Relaxed point defects in Sr2ZnS3 (Pnma)

Each is one defect in a periodic cell, named by the atoms that it adds and removes. Nearby atoms may have rearranged, and its site needn't be the most stable one. Unless it was free, the lattice is the bulk crystal's, which may come from another functional.

K in place of one Zn atom (KS48Sr32Zn15, charge -1), relaxed in r2SCAN:
96
Lattice="8.4805 -8.1443 0 8.4805 8.1443 0 0 0 16.4377" pbc="T T T"
Sr 6.435 -5.095 0.708
Sr 6.436 -1.024 0.68
Sr 14.915 -1.02 0.707
Sr 6.436 3.054 0.679
S 9.548 -5.074 1.207
S 9.578 -1.02 1.16
S 9.575 3.058 1.162
S 9.551 7.112 1.207
S 4.307 -3.056 1.637
S 12.787 -3.05 1.638
S 12.794 1.019 1.643
S 4.308 1.019 1.653
Zn 11.641 -5.085 2.196
Zn 3.162 -1.017 2.2
Zn 11.647 -1.014 2.194
Zn 11.646 3.058 2.192
Sr 9.178 -3.055 3.519
Sr 9.184 1.02 3.487
Sr 9.178 5.089 3.517
Sr 9.17 -7.124 3.562
S 6.963 -1.018 3.661
S 6.958 3.054 3.66
S 6.962 -5.104 3.756
S 15.446 -1.003 3.754
S 11.191 -5.094 4.491
S 2.706 -1.013 4.493
S 11.191 -1.014 4.482
S 11.194 3.051 4.481
Sr 4.935 -3.055 4.666
Sr 13.416 -3.049 4.667
Sr 4.941 1.016 4.659
Sr 13.407 1.016 4.696
Zn 7.436 -1.034 5.956
Zn 7.426 3.065 5.957
Zn 7.406 -5.07 6.077
Zn 7.407 7.099 6.076
S 8.576 -3.039 6.518
S 8.56 1.016 6.512
S 8.576 5.064 6.516
S 8.538 -7.131 6.69
S 5.336 -1.004 6.919
S 5.329 3.039 6.923
S 5.287 -5.066 7.022
S 13.768 -1.042 7.019
Sr 10.725 -5.089 7.533
Sr 2.244 -1.025 7.535
Sr 10.646 -1.018 7.524
Sr 10.645 3.046 7.525
Sr 6.335 1.016 8.845
Sr 6.131 -2.92 8.925
Sr 14.686 1.015 8.888
Sr 6.132 4.966 8.925
S 3.463 1.017 9.325
S 11.613 -3.04 9.42
S 11.669 1.015 9.408
S 11.61 5.073 9.42
S 8.156 -4.677 9.769
S 8.41 -0.935 9.844
S 8.411 2.974 9.845
S 8.152 6.718 9.766
K 9.297 -7.127 10.235
Zn 9.495 -2.958 10.413
Zn 9.563 1.016 10.421
Zn 9.49 5.003 10.413
Sr 3.553 -0.977 11.794
Sr 12.07 -1.033 11.764
Sr 3.549 3.004 11.794
Sr 12.065 3.064 11.766
S 14.318 1.017 11.934
S 5.745 -3.015 11.994
S 5.797 1.017 11.997
S 5.744 5.041 11.994
S 10.033 -3.028 12.719
S 10.05 1.012 12.721
S 10.031 5.062 12.719
Sr 7.827 -5.06 12.913
Sr 7.802 -1.01 12.912
Sr 7.806 3.039 12.913
Sr 7.823 7.091 12.912
S 1.615 1.013 12.966
Zn 13.834 1.022 14.238
Zn 5.337 -3.044 14.274
Zn 5.339 1.018 14.272
Zn 5.33 5.081 14.272
S 12.68 -1.009 14.818
S 12.683 3.053 14.817
S 4.221 -1.024 14.877
S 4.223 3.062 14.875
S 7.436 -3.069 15.273
S 7.442 1.015 15.277
S 15.878 1.016 15.293
S 7.432 5.098 15.269
Sr 10.549 -3.069 15.732
Sr 10.564 1.025 15.733
Sr 10.548 5.098 15.731
Sr 2.095 1.024 15.823

K in place of one Zn atom (KS48Sr32Zn15, charge +1), loosely relaxed in r2SCAN:
96
Lattice="8.4805 -8.1443 0 8.4805 8.1443 0 0 0 16.4377" pbc="T T T"
Sr 6.506 -5.117 0.643
Sr 14.984 -0.996 0.644
Sr 6.42 -1.026 0.704
Sr 6.418 3.056 0.703
S 9.563 -5.081 1.21
S 1.077 -1.026 1.208
S 9.557 -0.994 1.176
S 9.555 3.032 1.177
S 4.304 -3.063 1.63
S 12.783 -3.045 1.631
S 12.818 1.018 1.605
S 4.271 1.013 1.686
Zn 11.643 -1.003 2.191
Zn 11.642 3.044 2.189
Zn 11.632 -5.063 2.264
Zn 3.142 -1.049 2.265
Sr 9.124 -3.025 3.52
Sr 9.125 1.02 3.514
Sr 9.123 5.066 3.521
Sr 9.156 -7.124 3.574
S 6.941 -5.097 3.716
S 6.882 -0.996 3.727
S 15.421 -1.007 3.717
S 6.881 3.036 3.728
S 11.125 -5.057 4.549
S 11.155 -1 4.474
S 11.155 3.042 4.472
S 2.642 -1.046 4.552
Sr 13.376 1.02 4.603
Sr 13.364 -3.056 4.659
Sr 4.883 -3.046 4.657
Sr 4.832 1.019 4.723
Zn 7.359 -5.074 6.013
Zn 7.294 -0.991 6.019
Zn 15.839 -1.04 6.015
Zn 7.287 3.019 6.02
S 8.477 -3.01 6.523
S 8.474 5.036 6.523
S 8.477 1.015 6.565
S 8.472 -7.13 6.687
S 5.234 -5.009 6.951
S 13.714 -1.091 6.956
S 5.202 -0.917 7.09
S 5.197 2.954 7.092
Sr 10.575 -1.004 7.491
Sr 10.573 3.036 7.492
Sr 10.548 -4.967 7.649
Sr 2.069 -1.146 7.651
Sr 14.234 1.026 8.693
Sr 6.238 -2.955 8.894
Sr 6.425 1.02 8.932
Sr 6.235 4.996 8.893
S 11.734 -2.93 9.433
S 11.547 1.017 9.409
S 11.733 4.963 9.436
K 8.397 -7.127 9.803
S 8.419 -4.465 9.803
S 8.421 6.503 9.808
S 8.422 -0.901 9.89
S 8.42 2.947 9.891
S 2.798 1.016 10.028
Zn 9.672 -2.769 10.489
Zn 9.516 1.023 10.515
Zn 9.673 4.808 10.496
Sr 3.692 -1.199 11.809
Sr 12.149 -0.965 11.803
S 14.429 1.015 11.816
Sr 12.151 2.997 11.804
Sr 3.691 3.231 11.805
S 1.828 1.017 11.948
S 5.796 1.016 11.944
S 5.858 -3.076 12.005
S 5.856 5.106 12.004
Sr 7.938 -4.972 12.775
S 10.137 -2.947 12.788
S 10.099 1.016 12.772
S 10.138 4.977 12.795
Sr 7.938 7.001 12.774
Sr 7.843 -0.983 12.96
Sr 7.843 3.016 12.961
Zn 5.338 1.021 14.23
Zn 14.005 1.017 14.163
Zn 5.396 -3.066 14.288
Zn 5.385 5.105 14.286
S 4.185 -1.013 14.81
S 12.814 -0.957 14.814
S 12.819 2.998 14.812
S 4.18 3.054 14.807
S 7.697 -7.13 15.032
S 7.48 -3.038 15.273
S 7.406 1.016 15.274
S 7.472 5.072 15.268
Sr 10.587 -3.031 15.79
Sr 10.618 1.02 15.759
Sr 10.587 5.071 15.792
Sr 2.183 1.019 15.914

K in place of one Zn atom (KS48Sr32Zn15, charge +3), relaxed in r2SCAN:
96
Lattice="8.4805 -8.1443 0 8.4805 8.1443 0 0 0 16.4377" pbc="T T T"
Sr 6.399 -5.037 0.747
Sr 6.457 -1.013 0.659
Sr 6.442 3.013 0.723
Sr 14.861 -1.001 0.754
S 9.553 -5.052 1.188
S 1.086 -0.998 1.154
S 9.549 -0.992 1.18
S 9.553 3.061 1.176
S 4.276 -3.035 1.632
S 12.795 -3.033 1.633
S 4.33 1.036 1.638
S 12.747 1.043 1.649
Zn 11.64 -5.051 2.15
Zn 3.169 -0.984 2.164
Zn 11.618 -1.008 2.207
Zn 11.626 3.071 2.21
Sr 9.211 5.149 3.368
Sr 9.154 -7.074 3.488
Sr 9.15 -3.015 3.495
Sr 9.187 1.047 3.517
S 6.925 -5.054 3.728
S 6.934 -0.963 3.711
S 15.448 -0.997 3.72
S 7.021 3.161 3.847
S 11.2 -5.059 4.439
S 2.683 -0.982 4.468
S 11.169 -0.999 4.508
S 11.141 3.133 4.522
Sr 13.396 -3.011 4.643
Sr 4.899 1.039 4.605
Sr 13.349 1.065 4.629
Sr 4.911 -3.009 4.652
Zn 7.377 -5.043 5.996
Zn 7.387 -0.967 5.975
Zn 15.796 -0.814 5.96
Zn 7.282 2.865 6.09
S 8.505 -7.051 6.621
S 8.464 -2.991 6.598
S 8.589 1.018 6.598
S 8.535 5.239 6.823
S 5.303 -5.029 7.035
S 13.781 -1.102 7.027
S 5.31 -0.93 7.058
S 5.225 2.885 7.09
Sr 10.666 -4.817 7.269
Sr 2.37 -0.776 7.38
Sr 10.671 -0.959 7.523
Sr 10.777 3.076 7.526
S 8.427 6.202 8.665
Sr 14.585 1.027 8.761
Sr 6.262 -2.977 8.885
Sr 6.541 0.945 8.91
Sr 5.942 4.84 9.037
S 11.644 -2.97 9.399
S 3.243 -2.887 9.363
S 11.698 1.044 9.42
S 2.264 1.63 9.54
S 8.979 -5.354 9.849
S 8.477 2.901 9.81
S 8.472 -1.09 9.873
Zn 9.662 4.817 10.274
Zn 9.662 -3.035 10.488
Zn 9.622 0.94 10.454
K 0.183 -0.063 10.714
Sr 12.117 -1.006 11.807
S 5.683 1.019 11.825
Sr 12.121 3.039 11.765
S 5.893 -3.141 11.906
Sr 3.584 -1.065 11.935
S 14.442 0.974 11.918
Sr 3.466 3.038 11.94
S 5.861 5.14 11.994
S 9.877 5.184 12.533
S 10.065 1.025 12.721
S 10.043 -3.011 12.764
Sr 7.81 -1.024 12.92
Sr 7.799 3.032 12.881
S 1.614 0.925 13.025
Sr 7.939 -5.143 13.075
Sr 7.763 7.11 13.473
Zn 5.419 -3.095 14.228
Zn 5.337 1.016 14.191
Zn 13.83 1.063 14.261
Zn 5.367 5.05 14.298
S 4.285 -1.067 14.814
S 12.748 -1.005 14.807
S 12.659 3.07 14.752
S 4.247 3.059 14.857
S 7.417 1.025 15.192
S 7.462 -3.067 15.275
S 7.36 -7.06 15.397
S 7.442 5.028 15.376
Sr 10.546 1.02 15.74
Sr 10.588 5.097 15.744
Sr 10.568 -3.024 15.772
Sr 2.162 1.048 15.845

K in place of one Zn atom (KS48Sr32Zn15, atomic moments summing to 0.7 μB), relaxed in r2SCAN:
96
Lattice="8.4805 -8.1443 0 8.4805 8.1443 0 0 0 16.4377" pbc="T T T"
Sr 6.438 -5.094 0.716
Sr 6.439 -1.028 0.685
Sr 14.92 -1.023 0.718
Sr 6.439 3.056 0.684
S 9.555 -5.077 1.208
S 9.58 -1.02 1.166
S 9.579 3.054 1.165
S 9.554 7.111 1.208
S 4.307 -3.057 1.639
S 12.79 -3.052 1.638
S 4.315 1.018 1.647
S 12.796 1.017 1.645
Zn 11.647 -5.087 2.199
Zn 3.165 -1.016 2.199
Zn 11.651 -1.016 2.197
Zn 11.651 3.056 2.197
Sr 9.179 -3.057 3.519
Sr 9.186 1.018 3.492
Sr 9.179 5.091 3.517
Sr 9.176 -7.126 3.558
S 6.967 -1.024 3.672
S 6.965 3.058 3.67
S 6.972 -5.112 3.768
S 15.452 -0.998 3.767
S 11.19 -5.092 4.494
S 2.709 -1.017 4.494
S 11.19 -1.019 4.486
S 11.19 3.054 4.486
Sr 4.943 1.017 4.65
Sr 4.939 -3.062 4.665
Sr 13.42 -3.047 4.663
Sr 13.403 1.017 4.699
Zn 7.44 -1.036 5.962
Zn 7.431 3.062 5.96
Zn 7.404 -5.071 6.087
Zn 7.402 7.103 6.085
S 8.574 -3.043 6.547
S 8.556 1.014 6.521
S 8.567 5.068 6.543
S 8.533 -7.13 6.717
S 5.333 -0.994 6.919
S 5.328 3.029 6.922
S 5.284 -5.061 7.027
S 13.764 -1.05 7.026
Sr 10.743 -5.095 7.513
Sr 2.259 -1.024 7.516
Sr 10.653 -1.006 7.527
Sr 10.651 3.034 7.527
Sr 6.356 1.016 8.845
Sr 6.115 -2.911 8.923
Sr 14.66 1.018 8.892
Sr 6.116 4.95 8.924
S 3.485 1.015 9.328
S 11.607 -3.051 9.422
S 11.667 1.015 9.413
S 11.602 5.079 9.425
S 8.136 -4.66 9.785
S 8.409 -0.937 9.846
S 8.411 2.972 9.849
S 8.136 6.704 9.782
K 9.294 -7.127 10.201
Zn 9.497 -2.953 10.417
Zn 9.564 1.014 10.424
Zn 9.488 4.994 10.417
Sr 3.547 -0.981 11.8
Sr 12.069 -1.025 11.768
Sr 3.548 3.007 11.804
Sr 12.067 3.051 11.769
S 14.335 1.013 11.938
S 5.749 -3.019 12.001
S 5.793 1.012 12.006
S 5.752 5.047 12
S 10.036 -3.033 12.716
S 10.049 1.013 12.721
S 10.037 5.062 12.715
Sr 7.83 -5.063 12.932
Sr 7.81 -1.01 12.919
S 1.609 1.009 12.943
Sr 7.81 3.037 12.918
Sr 7.827 7.089 12.932
Zn 13.837 1.023 14.24
Zn 5.345 -3.048 14.285
Zn 5.338 1.017 14.282
Zn 5.339 5.084 14.283
S 12.691 -1.008 14.816
S 12.686 3.051 14.816
S 4.222 -1.027 14.866
S 4.222 3.064 14.87
S 7.446 -3.07 15.275
S 7.441 1.014 15.278
S 15.888 1.013 15.288
S 7.441 5.098 15.273
Sr 10.553 -3.062 15.742
Sr 10.566 1.018 15.736
Sr 10.55 5.099 15.742
Sr 2.097 1.018 15.82

K in place of one Zn atom (KS48Sr32Zn15, charge +2, atomic moments summing to 0.7 μB), loosely relaxed in r2SCAN:
96
Lattice="8.4805 -8.1443 0 8.4805 8.1443 0 0 0 16.4377" pbc="T T T"
Sr 6.447 -1.021 0.673
Sr 6.438 3.001 0.723
Sr 6.393 -5.053 0.759
Sr 14.868 -1.023 0.769
S 9.538 -5.06 1.192
S 1.083 -1.036 1.181
S 9.539 -1.005 1.169
S 9.557 3.045 1.171
S 4.282 -3.049 1.637
S 12.778 -3.047 1.613
S 4.325 1.01 1.649
S 12.752 1.018 1.643
Zn 11.64 -5.072 2.135
Zn 3.162 -1.011 2.198
Zn 11.612 -1.023 2.194
Zn 11.627 3.051 2.201
Sr 9.182 5.098 3.439
Sr 9.147 -7.106 3.502
Sr 9.138 -3.034 3.495
Sr 9.178 1.03 3.509
S 6.926 -5.074 3.733
S 6.931 -0.994 3.713
S 15.441 -1.008 3.711
S 6.965 3.08 3.743
S 11.197 -5.076 4.413
S 2.689 -1.003 4.491
S 11.163 -1.029 4.486
S 11.179 3.08 4.502
Sr 13.416 -3.037 4.609
Sr 4.92 1.028 4.629
Sr 13.379 1.019 4.642
Sr 4.917 -3.034 4.664
Zn 7.384 -5.067 6.008
Zn 7.373 -0.971 5.988
Zn 15.846 -0.973 5.996
Zn 7.365 3.023 6.024
S 8.543 5.084 6.524
S 8.498 -7.085 6.582
S 8.468 -2.996 6.588
S 8.564 1.032 6.56
S 13.748 -1.118 6.97
S 5.265 2.917 7.028
S 5.309 -5.056 7.052
S 5.282 -0.931 7.063
Sr 10.717 -4.792 7.254
Sr 2.26 -0.851 7.42
Sr 10.66 -0.941 7.502
Sr 10.719 3.107 7.527
Sr 14.625 0.936 8.738
Sr 6.247 -2.976 8.89
Sr 6.552 0.979 8.861
S 8.352 6.396 8.914
Sr 6.014 4.86 8.991
S 3.229 -2.906 9.401
S 11.692 -2.902 9.398
S 11.706 1.054 9.41
S 2.297 1.703 9.538
S 9.021 -5.251 9.793
S 8.483 2.932 9.833
S 8.473 -1.065 9.865
Zn 9.575 4.959 10.293
Zn 9.625 0.966 10.444
Zn 9.695 -2.991 10.463
K 8.662 -7.951 10.819
Sr 12.085 3.067 11.747
Sr 12.13 -0.989 11.806
S 5.688 1.02 11.823
S 5.885 -3.131 11.926
Sr 3.572 -1.051 11.942
S 14.411 1.012 11.942
Sr 3.486 3.063 11.941
S 5.845 5.119 12.009
S 9.901 5.174 12.593
S 10.068 1.023 12.719
S 10.046 -2.989 12.757
Sr 7.809 -1.016 12.907
Sr 7.809 3.03 12.878
Sr 7.936 -5.118 13.106
S 1.662 0.977 13.093
Sr 7.759 7.092 13.435
Zn 5.408 -3.088 14.239
Zn 5.332 1.016 14.184
Zn 13.827 1.062 14.272
Zn 5.36 5.047 14.303
S 4.28 -1.065 14.83
S 12.74 -1.007 14.813
S 12.665 3.071 14.759
S 4.252 3.054 14.872
S 7.413 1.012 15.19
S 7.459 -3.074 15.286
S 15.844 1.066 15.404
S 7.44 5.028 15.375
Sr 10.551 1.019 15.739
Sr 10.571 -3.043 15.771
Sr 10.589 5.076 15.76
Sr 2.171 1.031 15.899
